Relaxed structures: Fm-3m ScB12(100) on P63/mmc Ru(10-10)

3 cells of ScB12(100) on 7 of Ru(10-10), with [011] along [1-21-3]; the film is strained by +1.7% and −3.5% in the plane and +0.8% along its normal. The learned potential PET-MAD placed the film on the substrate, for up to three pairs of terminations. DFT then relaxed up to 6 Å on each side of the interface, with the rest of the substrate held and the rest of the film rigid, and the same atoms of each slab alone.

The interface (108 B, 70 Ru and 9 Sc atoms), relaxed in r2SCAN+rVV10:
187
Lattice="2.6992 4.2669 0 -13.4958 8.5338 0 0 0 34.56" pbc="T T F"
Ru -2.698 3.196 6.609
Ru 0.001 3.196 6.609
Ru -10.796 7.463 6.609
Ru -8.096 7.463 6.609
Ru -5.397 7.463 6.609
Ru -2.698 7.463 6.609
Ru -10.796 11.73 6.609
Ru -1.348 1.063 7.271
Ru -6.746 5.33 7.271
Ru -4.047 5.33 7.271
Ru -1.348 5.33 7.271
Ru -12.144 9.597 7.271
Ru -9.445 9.597 7.271
Ru -6.746 9.597 7.271
Ru -4.05 3.199 8.794
Ru -1.35 3.199 8.794
Ru 1.349 3.199 8.794
Ru -9.448 7.466 8.794
Ru -6.749 7.466 8.794
Ru -4.05 7.466 8.794
Ru -9.448 11.732 8.794
Ru 0 1.065 9.564
Ru -8.098 5.332 9.564
Ru -5.399 5.332 9.564
Ru -2.699 5.332 9.564
Ru 0 5.332 9.564
Ru -10.797 9.598 9.564
Ru -8.098 9.598 9.564
Ru -2.7 3.2 11.148
Ru -0.001 3.2 11.148
Ru -10.797 7.466 11.148
Ru -8.098 7.466 11.148
Ru -5.399 7.466 11.148
Ru -2.7 7.466 11.148
Ru -10.797 11.733 11.148
Ru -1.348 1.068 11.921
Ru -6.735 5.332 11.92
Ru -4.049 5.329 11.913
Ru -1.351 5.337 11.92
Ru -12.147 9.597 11.918
Ru -9.449 9.604 11.909
Ru -6.757 9.596 11.917
Ru -9.439 7.47 13.443
Ru -4.045 3.21 13.509
Ru -1.35 3.207 13.492
Ru 1.352 3.197 13.487
Ru -6.748 7.465 13.496
Ru -4.057 7.455 13.452
Ru -9.447 11.725 13.502
Ru -0.023 1.063 14.216
Ru -8.092 5.327 14.186
Ru 0.026 5.336 14.22
Ru -2.718 5.351 14.242
Ru -10.782 9.586 14.231
Ru -8.113 9.61 14.229
Ru -5.394 5.313 14.264
Ru -2.632 3.266 15.773
Ru -10.755 7.491 15.829
Ru -8.162 7.465 15.759
Ru -5.334 7.473 15.768
Ru -10.845 11.662 15.773
Ru 0.003 3.204 15.917
Ru -2.767 7.442 15.879
Ru -1.301 5.484 16.441
Ru -6.747 9.509 16.43
Ru -1.342 1.063 16.511
Ru -6.777 5.455 16.474
Ru -12.179 9.468 16.454
Ru -4.049 5.204 16.718
Ru -9.418 9.7 16.685
B -9.359 11.867 17.716
B -4.1 3.043 17.752
B -4.237 6.905 18.009
B -0.079 0.146 18.068
B -2.58 1.93 18.091
B -0.412 2.344 18.099
B 0.573 4 18.109
B -9.138 8.07 18.063
B -5.434 5.509 18.209
B -7.995 9.454 18.184
B -8.744 5.848 18.276
B -7.233 4.907 18.387
Sc -6.674 7.532 18.473
Sc -2.045 4.463 18.564
Sc -11.306 10.406 18.584
B -4.41 4.21 19.083
B -8.941 10.763 19.105
B -8.848 7.093 19.425
B -2.853 7.147 19.394
B -10.482 7.8 19.413
B -4.491 7.834 19.429
B -0.053 1.293 19.481
B -1.57 2.284 19.48
B 1.684 4.074 19.489
B 0.17 5.064 19.487
B -7.341 10.094 19.621
B -5.985 4.818 19.669
B -3.341 4.425 20.535
B -2.478 5.936 20.591
B -10.873 8.994 20.614
B -9.992 10.507 20.551
B -1.877 3.393 20.723
B -0.976 4.91 20.712
B -7.691 7.255 20.671
B -5.644 7.662 20.682
B -12.396 9.997 20.707
B -11.484 11.5 20.716
B -6.331 6.071 20.842
B -7.011 8.838 20.797
Sc -1.277 1.054 21.786
B -3.183 3.289 21.915
B -3.668 5.552 21.916
B -1.327 6.13 21.933
B -12.059 8.809 21.94
B -9.661 9.36 21.912
B -10.201 11.656 21.917
B 0.8 2.706 21.965
B -0.648 3.665 21.957
Sc -5.786 3.883 22.041
B -7.64 6.049 21.983
B -5.104 6.527 21.988
Sc -10.266 6.757 22.017
B -8.223 8.387 21.983
B -5.743 8.898 21.979
B -1.856 3.296 23.166
B -2.494 5.925 23.193
B -6.355 6.14 23.166
B -6.993 8.77 23.193
B -10.853 8.985 23.166
B -11.491 11.614 23.193
B -3.259 4.386 23.286
B -1.084 4.844 23.262
B -7.758 7.23 23.286
B -5.583 7.689 23.262
B -12.257 10.075 23.286
B -10.082 10.533 23.262
B -1.528 2.115 24.352
B 1.678 4.259 24.373
B -6.027 4.959 24.352
B -2.82 7.104 24.373
B -10.525 7.804 24.352
B -7.319 9.949 24.373
B 0.059 1.336 24.494
B -4.44 4.181 24.494
B 0.092 5.048 24.478
B -8.938 7.025 24.494
B -4.407 7.892 24.478
B -8.905 10.737 24.478
Sc -2.174 4.609 25.528
Sc -6.672 7.454 25.528
Sc -11.171 10.299 25.528
B -2.773 2.008 25.715
B -0.386 2.493 25.715
B -4.255 2.953 25.716
B 0.495 3.903 25.716
B -7.271 4.853 25.715
B -4.885 5.338 25.715
B -8.753 5.798 25.716
B -4.003 6.748 25.716
B -11.77 7.698 25.715
B -9.383 8.182 25.715
B -13.252 8.643 25.716
B -8.502 9.593 25.716
B 1.767 3.901 26.934
B -2.732 6.746 26.934
B -7.231 9.59 26.934
B -1.621 2.476 26.966
B -6.12 5.32 26.966
B -10.618 8.165 26.966
B -0.392 1.259 27.142
B -4.89 4.104 27.142
B 0.542 5.119 27.143
B -9.389 6.948 27.142
B -3.956 7.964 27.143
B -8.455 10.809 27.143
B -2.031 3.808 27.949
B -2.321 5.421 27.929
B -6.53 6.653 27.949
B -6.819 8.266 27.929
B -11.028 9.497 27.949
B -11.318 11.111 27.929
B 0.941 1.518 27.996
B -3.558 4.363 27.996
B -0.79 4.86 27.995
B -8.056 7.208 27.996
B -5.289 7.705 27.995
B -9.787 10.55 27.995

The strained slab of Fm-3m ScB12(100) alone (108 B and 9 Sc atoms), relaxed in r2SCAN+rVV10:
117
Lattice="2.6992 4.2669 0 -13.4958 8.5338 0 0 0 23.04" pbc="T T F"
B -2.471 2.075 6.623
B -0.74 2.457 6.573
B -6.97 4.919 6.623
B -5.238 5.302 6.573
B -11.468 7.764 6.623
B -9.737 8.147 6.573
B 0.323 3.709 6.84
B -4.175 6.554 6.84
B -8.674 9.398 6.84
B -3.982 2.837 6.876
B -8.48 5.682 6.875
B -12.979 8.527 6.876
Sc -2.107 4.535 6.971
Sc -6.605 7.379 6.971
Sc -11.104 10.224 6.971
B 1.769 3.945 7.728
B -2.73 6.789 7.728
B -7.228 9.634 7.728
B -0.007 1.297 7.801
B -4.506 4.141 7.802
B -9.004 6.986 7.801
B 0.186 5.037 7.861
B -4.312 7.882 7.861
B -8.811 10.726 7.861
B -1.538 2.182 8.083
B -6.036 5.027 8.083
B -10.535 7.872 8.083
B -3.39 4.33 9.115
B -2.45 5.783 9.083
B -7.889 7.175 9.115
B -6.949 8.628 9.083
B -12.387 10.02 9.115
B -11.447 11.473 9.083
B -1.862 3.356 9.243
B -0.931 4.845 9.158
B -6.361 6.201 9.243
B -5.429 7.69 9.158
B -10.859 9.045 9.243
B -9.928 10.534 9.158
Sc -1.257 1.051 10.399
B 0.843 2.715 10.391
B -3.154 3.202 10.42
B -0.601 3.673 10.425
Sc -5.755 3.896 10.399
B -3.655 5.559 10.391
B -7.653 6.046 10.42
B -1.299 6.06 10.392
B -5.1 6.518 10.425
Sc -10.254 6.741 10.4
B -8.154 8.404 10.391
B -12.152 8.891 10.42
B -5.798 8.904 10.392
B -9.599 9.362 10.425
B -10.296 11.749 10.391
B -1.852 3.293 11.625
B -6.351 6.137 11.625
B -10.849 8.982 11.625
B -3.255 4.383 11.745
B -1.08 4.841 11.721
B -2.49 5.922 11.652
B -7.754 7.228 11.745
B -5.579 7.686 11.721
B -6.989 8.767 11.652
B -12.252 10.072 11.745
B -10.078 10.531 11.721
B -11.487 11.611 11.652
B -1.524 2.112 12.81
B 1.682 4.257 12.832
B -6.023 4.957 12.81
B -2.816 7.101 12.832
B -10.521 7.801 12.81
B -7.315 9.946 12.832
B 0.096 5.045 12.937
B -4.403 7.89 12.937
B -8.901 10.734 12.937
B 0.063 1.333 12.953
B -4.436 4.178 12.953
B -8.934 7.023 12.953
Sc -2.17 4.607 13.987
Sc -6.668 7.451 13.987
Sc -11.167 10.296 13.987
B -2.769 2.006 14.174
B -0.382 2.49 14.174
B -4.25 2.951 14.175
B 0.499 3.901 14.174
B -7.267 4.85 14.174
B -4.881 5.335 14.174
B -8.749 5.795 14.175
B -3.999 6.745 14.174
B -11.766 7.695 14.174
B -9.379 8.18 14.174
B -13.248 8.64 14.175
B -8.498 9.59 14.174
B -1.617 2.473 15.425
B 1.771 3.898 15.392
B -6.116 5.318 15.425
B -2.728 6.743 15.392
B -10.614 8.162 15.425
B -7.226 9.587 15.392
B -0.388 1.256 15.6
B -4.886 4.101 15.6
B 0.546 5.117 15.602
B -9.385 6.946 15.6
B -3.952 7.961 15.602
B -8.451 10.806 15.602
B -2.027 3.805 16.407
B -2.317 5.419 16.388
B -6.526 6.65 16.407
B -6.815 8.263 16.388
B -11.024 9.494 16.407
B -11.314 11.108 16.388
B 0.945 1.516 16.455
B -3.554 4.361 16.455
B -0.786 4.858 16.453
B -8.052 7.205 16.455
B -5.285 7.702 16.453
B -9.783 10.547 16.453

The interface (108 B, 70 Ru and 9 Sc atoms), relaxed in r2SCAN+rVV10:
187
Lattice="2.6992 4.2669 0 -13.4958 8.5338 0 0 0 34.56" pbc="T T F"
Ru -2.698 3.196 6.623
Ru 0.001 3.196 6.623
Ru -10.796 7.463 6.623
Ru -8.096 7.463 6.623
Ru -5.397 7.463 6.623
Ru -2.698 7.463 6.623
Ru -10.796 11.73 6.623
Ru -1.348 1.063 7.285
Ru -6.746 5.33 7.285
Ru -4.047 5.33 7.285
Ru -1.348 5.33 7.285
Ru -12.144 9.597 7.285
Ru -9.445 9.597 7.285
Ru -6.746 9.597 7.285
Ru -4.05 3.199 8.809
Ru -1.35 3.199 8.809
Ru 1.349 3.199 8.809
Ru -9.448 7.466 8.809
Ru -6.749 7.466 8.809
Ru -4.05 7.466 8.809
Ru -9.448 11.732 8.809
Ru 0 1.065 9.578
Ru -8.098 5.332 9.578
Ru -5.399 5.332 9.578
Ru -2.699 5.332 9.578
Ru 0 5.332 9.578
Ru -10.797 9.598 9.578
Ru -8.098 9.598 9.578
Ru -2.7 3.2 11.163
Ru -0.001 3.2 11.163
Ru -10.797 7.466 11.163
Ru -8.098 7.466 11.163
Ru -5.399 7.466 11.163
Ru -2.7 7.466 11.163
Ru -10.797 11.733 11.163
Ru -1.355 1.066 11.938
Ru -6.749 5.331 11.924
Ru -4.045 5.326 11.928
Ru -1.346 5.322 11.937
Ru -12.155 9.607 11.926
Ru -9.439 9.605 11.92
Ru -6.748 9.61 11.924
Ru -4.074 3.185 13.501
Ru -1.373 3.17 13.53
Ru 1.34 3.207 13.503
Ru -4.073 7.449 13.521
Ru -9.419 7.504 13.492
Ru -6.727 7.487 13.491
Ru -9.438 11.737 13.466
Ru -5.457 5.311 14.232
Ru -8.113 5.372 14.247
Ru -10.822 9.598 14.203
Ru -8.047 9.638 14.246
Ru 0.023 1.047 14.275
Ru -2.688 5.307 14.268
Ru -0.04 5.307 14.3
Ru -10.757 7.511 15.747
Ru -10.786 11.706 15.749
Ru -2.727 3.144 15.821
Ru -0.015 3.154 15.803
Ru -2.696 7.412 15.814
Ru -5.42 7.502 15.788
Ru -8.018 7.592 15.867
Ru -4.141 5.317 16.442
Ru -6.777 5.299 16.51
Ru -9.443 9.736 16.52
Ru -1.349 0.981 16.585
Ru -12.12 9.591 16.623
Ru -1.352 5.232 16.714
Ru -6.6 9.784 16.689
B -1.511 2.875 17.702
B 1.568 3.169 17.675
B -10.687 8.271 17.714
B -2.854 6.352 17.813
B -9.056 7.479 17.878
B -7.809 8.642 17.886
B 0.104 2.104 18.026
B -0.049 3.906 18.005
B -5.628 5.487 18.133
B -4.473 6.75 18.119
B -3.983 5.053 18.445
B -9.387 9.24 18.41
B -2.577 2.56 19.008
B -7.04 5.226 19.02
B -8.507 6.278 19.025
B -1.649 6.369 18.988
B -11.775 8.083 18.978
B -6.52 9.004 18.988
B -10.858 11.916 18.994
B -0.44 5.176 19.113
B -12.994 9.298 19.145
B -5.073 7.935 19.187
B -9.606 10.707 19.308
B -3.809 3.705 19.446
B -7.272 6.461 20.342
B 2.087 4.591 20.416
B -1.641 5.081 20.392
B 0.642 5.556 20.421
B -2.425 7.398 20.432
B -6.371 7.841 20.374
B -3.871 8.342 20.399
B -11.743 9.314 20.39
B -6.904 10.257 20.372
B -10.916 10.737 20.434
B -8.349 11.214 20.413
Sc 0.031 2.944 20.495
B -2.457 3.647 20.48
Sc -4.586 5.827 20.599
Sc -8.904 8.506 20.564
B -6.779 5.314 21.617
B -2.202 6.199 21.623
B -11.253 8.172 21.616
B -6.737 9.022 21.616
B -11.243 11.885 21.64
B -2.22 2.498 21.674
B -3.815 3.337 21.677
B -8.364 6.107 21.727
B -5.15 8.216 21.716
B -9.636 11.073 21.72
B -0.589 5.449 21.787
B -12.856 8.94 21.757
B 1.079 3.142 22.828
B -3.419 5.986 22.828
B -7.918 8.831 22.828
B 0.32 1.6 22.924
B -1.088 2.685 22.852
B -4.179 4.445 22.924
B -5.586 5.53 22.852
B -8.678 7.289 22.924
B -10.085 8.374 22.852
B -0.32 4.237 22.95
B -4.818 7.081 22.95
B -9.317 9.926 22.95
B -0.867 1.417 24.146
B -1.546 3.93 24.134
B -5.365 4.261 24.146
B -6.045 6.775 24.134
B -9.864 7.106 24.146
B -10.544 9.619 24.134
B 0.974 4.279 24.162
B -3 4.87 24.172
Sc -0.909 6.479 24.159
B -3.525 7.124 24.162
B -7.499 7.715 24.172
Sc -5.408 9.324 24.159
B -8.023 9.968 24.162
B -11.997 10.559 24.172
Sc -9.906 12.168 24.159
B -1.298 2.65 25.289
B -5.797 5.494 25.289
B -10.295 8.339 25.289
B -0.324 4.113 25.382
B -4.822 6.958 25.382
B -9.321 9.802 25.382
B 0.254 1.726 25.465
B 1.196 3.178 25.494
B -4.245 4.571 25.465
B -3.302 6.022 25.494
B -8.743 7.415 25.465
B -7.801 8.867 25.494
B -2.477 2.442 26.478
B -6.976 5.286 26.478
B -11.475 8.131 26.478
B -0.63 5.223 26.667
B -5.128 8.068 26.667
B -9.627 10.913 26.667
B -3.914 3.473 26.774
B -2.267 6.189 26.849
B -8.413 6.317 26.774
B -6.766 9.033 26.849
B -12.912 9.162 26.774
B -11.264 11.878 26.849
Sc -0.115 2.971 27.563
Sc -4.614 5.816 27.563
Sc -9.113 8.661 27.563
B -0.846 0.541 27.68
B -5.345 3.386 27.68
B -9.843 6.231 27.68
B -1.834 4.779 27.76
B -6.333 7.623 27.76
B -10.832 10.468 27.76
B -2.181 1.543 27.938
B -6.68 4.387 27.938
B -11.178 7.232 27.938
B -2.538 3.288 27.985
B -7.037 6.133 27.985
B -11.535 8.977 27.985

The strained slab of Fm-3m ScB12(100) alone (108 B and 9 Sc atoms), relaxed in r2SCAN+rVV10:
117
Lattice="2.6992 4.2669 0 -13.4958 8.5338 0 0 0 23.04" pbc="T T F"
B 0.171 2.092 6.589
B -1.342 2.634 6.608
B 1.381 3.177 6.611
B -0.132 3.722 6.595
B -4.328 4.937 6.589
B -5.84 5.479 6.608
B -3.117 6.022 6.611
B -4.63 6.567 6.595
B -8.827 7.781 6.589
B -10.339 8.324 6.607
B -7.616 8.866 6.611
B -9.129 9.412 6.595
B -2.693 2.402 7.44
B -7.191 5.246 7.44
B -1.766 6.259 7.442
B -11.69 8.091 7.44
B -6.264 9.104 7.442
B -10.763 11.948 7.442
B -3.919 3.614 7.615
B -0.541 5.046 7.619
B -8.417 6.458 7.615
B -5.039 7.891 7.619
B -12.916 9.303 7.615
B -9.538 10.735 7.619
B -2.67 3.63 8.858
B 2.111 4.581 8.853
B -1.787 5.027 8.859
B 0.629 5.512 8.857
B -7.169 6.475 8.858
B -2.388 7.426 8.853
B -6.285 7.872 8.859
B -3.87 8.357 8.857
B -11.668 9.319 8.858
B -6.887 10.27 8.853
B -10.784 10.717 8.859
B -8.368 11.201 8.857
Sc 0.023 2.909 9.094
Sc -4.476 5.754 9.094
Sc -8.974 8.599 9.094
B -2.238 2.48 10.088
B -6.737 5.324 10.088
B -2.227 6.186 10.077
B -11.236 8.169 10.088
B -6.725 9.031 10.077
B -11.224 11.875 10.077
B -3.833 3.253 10.216
B -0.624 5.413 10.225
B -8.332 6.098 10.216
B -5.123 8.258 10.225
B -12.831 8.942 10.216
B -9.622 11.103 10.225
B -1.081 2.681 11.323
B 1.086 3.137 11.299
B -5.58 5.525 11.323
B -3.413 5.982 11.299
B -10.078 8.37 11.323
B -7.911 8.826 11.299
B 0.326 1.596 11.395
B -0.313 4.232 11.421
B -4.172 4.44 11.395
B -4.811 7.077 11.421
B -8.671 7.285 11.395
B -9.31 9.922 11.421
B -0.86 1.412 12.617
B -1.54 3.926 12.605
B -5.359 4.257 12.617
B 0.981 4.275 12.633
B -2.993 4.866 12.644
Sc -0.902 6.475 12.63
B -6.038 6.77 12.605
B -9.857 7.101 12.617
B -3.518 7.119 12.633
B -7.492 7.71 12.644
Sc -5.401 9.319 12.63
B -10.537 9.615 12.605
B -8.017 9.964 12.633
B -11.99 10.555 12.644
Sc -9.9 12.164 12.63
B -1.291 2.645 13.76
B -5.79 5.49 13.76
B -10.289 8.334 13.76
B 0.261 1.722 13.936
B -0.317 4.109 13.853
B -4.238 4.566 13.936
B -4.816 6.953 13.853
B -8.736 7.411 13.936
B -9.314 9.798 13.853
B 1.203 3.173 13.965
B -3.296 6.018 13.965
B -7.794 8.862 13.965
B -2.471 2.437 14.949
B -6.969 5.282 14.949
B -11.468 8.127 14.949
B -0.623 5.219 15.138
B -5.122 8.064 15.138
B -9.62 10.908 15.138
B -3.908 3.468 15.245
B -8.406 6.313 15.245
B -12.905 9.158 15.245
B -2.261 6.184 15.32
B -6.759 9.029 15.32
B -11.258 11.874 15.32
Sc -0.109 2.967 16.034
Sc -4.607 5.811 16.034
Sc -9.106 8.656 16.034
B -0.839 0.537 16.151
B -5.338 3.382 16.151
B -1.828 4.774 16.231
B -9.836 6.226 16.151
B -6.326 7.619 16.231
B -10.825 10.464 16.231
B -2.175 1.538 16.409
B -6.673 4.383 16.409
B -11.172 7.227 16.409
B -2.531 3.284 16.456
B -7.03 6.128 16.456
B -11.529 8.973 16.456
